Relaxed crystal structures

NaGeB3 (R-3m), relaxed in r2SCAN:
{"group": "R-3m", "cell": {"a": 5.118, "c": 16.32}, "sites": [["Na", "6c", 0, 0, 0.2227], ["Ge", "6c", 0, 0, 0.4249], ["B", "18h", 0.1137, -0.1137, 0.0436]]}

NaGeB3 (Pnnm), relaxed in r2SCAN:
{"group": "Pnnm", "cell": {"a": 6.15, "b": 7.812, "c": 5.113}, "sites": [["Na", "4g", 0.4397, 0.7604, 0], ["Ge", "4g", 0.164, 0.4123, 0], ["B", "4g", 0.06, 0.1519, 0], ["B", "8h", 0.1362, -0.032, 0.1708]]}

NaGeB3 (Amm2), relaxed in r2SCAN:
{"group": "Amm2", "cell": {"a": 5.086, "b": 4.2, "c": 11.677}, "sites": [["Na", "2b", 0.5, 0, 0.49], ["Na", "2a", 0, 0, 0.7046], ["Ge", "2b", 0.5, 0, 0.1814], ["Ge", "2b", 0.5, 0, 0.8108], ["B", "4d", 0, 0.2983, -0.0071], ["B", "4c", 0.17, 0, 0.0691], ["B", "4c", 0.1695, 0, 0.9198]]}

NaGeB3 (Cm), relaxed in r2SCAN:
{"group": "Cm", "cell": {"a": 16.016, "b": 5.1, "c": 6.091, "beta": 94.7}, "sites": [["Na", "2a", 0.6258, 0, 0.125], ["Na", "2a", 0.0877, 0, 0.5211], ["Na", "2a", 0.8738, 0, 0.4395], ["Na", "2a", 0.3613, 0, 0.8041], ["Ge", "2a", 0.4551, 0, 0.3247], ["Ge", "2a", 0.5432, 0, 0.6812], ["Ge", "2a", 0.7019, 0, 0.5908], ["Ge", "2a", 0.7916, 0, 0.9419], ["B", "2a", 0.0733, 0, 0.0774], ["B", "2a", 0.923, 0, 0.9329], ["B", "2a", 0.3233, 0, 0.3351], ["B", "2a", 0.1752, 0, 0.1805], ["B", "4b", 0.9835, 0.1703, 0.1378], ["B", "4b", 0.0133, 0.1711, 0.8702], ["B", "4b", 0.2328, 0.171, 0.3964], ["B", "4b", 0.2642, 0.1703, 0.1283]]}

NaGeB6P (Amm2), relaxed in r2SCAN:
{"group": "Amm2", "cell": {"a": 4.907, "b": 4.173, "c": 10.992}, "sites": [["Na", "2b", 0.5, 0, 0.5], ["Ge", "2b", 0.5, 0, 0.1886], ["P", "2b", 0.5, 0, 0.8134], ["B", "4d", 0, 0.2997, -0.0034], ["B", "4c", 0.1692, 0, 0.0772], ["B", "4c", 0.1748, 0, 0.9179]]}

NaGeB3 (Cmcm), relaxed in r2SCAN:
{"group": "Cmcm", "cell": {"a": 4.201, "b": 11.67, "c": 10.168}, "sites": [["Na", "4b", 0, 0.5, 0], ["Na", "4c", 0, 0.7097, 0.25], ["Ge", "8f", 0, 0.1854, 0.0024], ["B", "8g", 0.2983, -0.0033, 0.25], ["B", "8f", 0, 0.073, 0.1654], ["B", "8f", 0, -0.0762, 0.1647]]}

NaGeB3 (Cm), relaxed in r2SCAN:
{"group": "Cm", "cell": {"a": 23.884, "b": 5.095, "c": 6.133, "beta": 86.63}, "sites": [["Na", "2a", 0.585, 0, 0.078], ["Na", "2a", 0.0563, 0, 0.4836], ["Na", "2a", 0.9166, 0, 0.4848], ["Na", "2a", 0.7509, 0, 0.2673], ["Na", "2a", 0.2199, 0, 0.6612], ["Na", "2a", 0.406, 0, 0.8545], ["Ge", "2a", 0.4716, 0, 0.3399], ["Ge", "2a", 0.529, 0, 0.6676], ["Ge", "2a", 0.635, 0, 0.5238], ["Ge", "2a", 0.6983, 0, 0.8447], ["Ge", "2a", 0.8028, 0, 0.7014], ["Ge", "2a", 0.861, 0, 0.0234], ["B", "2a", 0.0502, 0, 0.0445], ["B", "2a", 0.9489, 0, 0.9639], ["B", "2a", 0.2163, 0, 0.2394], ["B", "2a", 0.1181, 0, 0.1151], ["B", "2a", 0.3835, 0, 0.4011], ["B", "2a", 0.2839, 0, 0.3101], ["B", "4b", 0.9902, 0.1701, 0.1426], ["B", "4b", 0.0089, 0.1713, 0.8651], ["B", "4b", 0.1541, 0.1701, 0.3165], ["B", "4b", 0.1798, 0.1698, 0.0449], ["B", "4b", 0.3233, 0.1712, 0.4991], ["B", "4b", 0.3432, 0.17, 0.2198]]}

NaGeB3 (Pm), relaxed in r2SCAN:
{"group": "Pm", "cell": {"a": 11.841, "b": 5.102, "c": 6.162, "beta": 83.35}, "sites": [["Na", "1b", 0.17, 0.5, 0.068], ["Na", "1a", 0.1122, 0, 0.4744], ["Na", "1a", 0.8263, 0, 0.4601], ["Na", "1a", 0.4624, 0, 0.6326], ["Na", "1b", 0.8268, 0.5, 0.9736], ["Na", "1b", 0.5179, 0.5, 0.1489], ["Ge", "1b", 0.9393, 0.5, 0.3557], ["Ge", "1b", 0.0608, 0.5, 0.662], ["Ge", "1b", 0.2729, 0.5, 0.4952], ["Ge", "1b", 0.3922, 0.5, 0.8], ["Ge", "1a", 0.7228, 0, 0.8973], ["Ge", "1a", 0.609, 0, 0.2531], ["B", "1a", 0.0995, 0, 0.0429], ["B", "1a", 0.8964, 0, 0.9624], ["B", "1a", 0.4369, 0, 0.1901], ["B", "1a", 0.2369, 0, 0.1023], ["B", "1b", 0.7658, 0.5, 0.4984], ["B", "1b", 0.5633, 0.5, 0.6544], ["B", "2c", 0.9753, 0.1707, 0.1432], ["B", "2c", 0.0211, 0.1698, 0.8643], ["B", "2c", 0.3127, 0.1703, 0.2887], ["B", "2c", 0.3596, 0.1705, 0.0089], ["B", "2c", 0.6846, 0.3287, 0.7088], ["B", "2c", 0.6444, 0.3285, 0.4451]]}
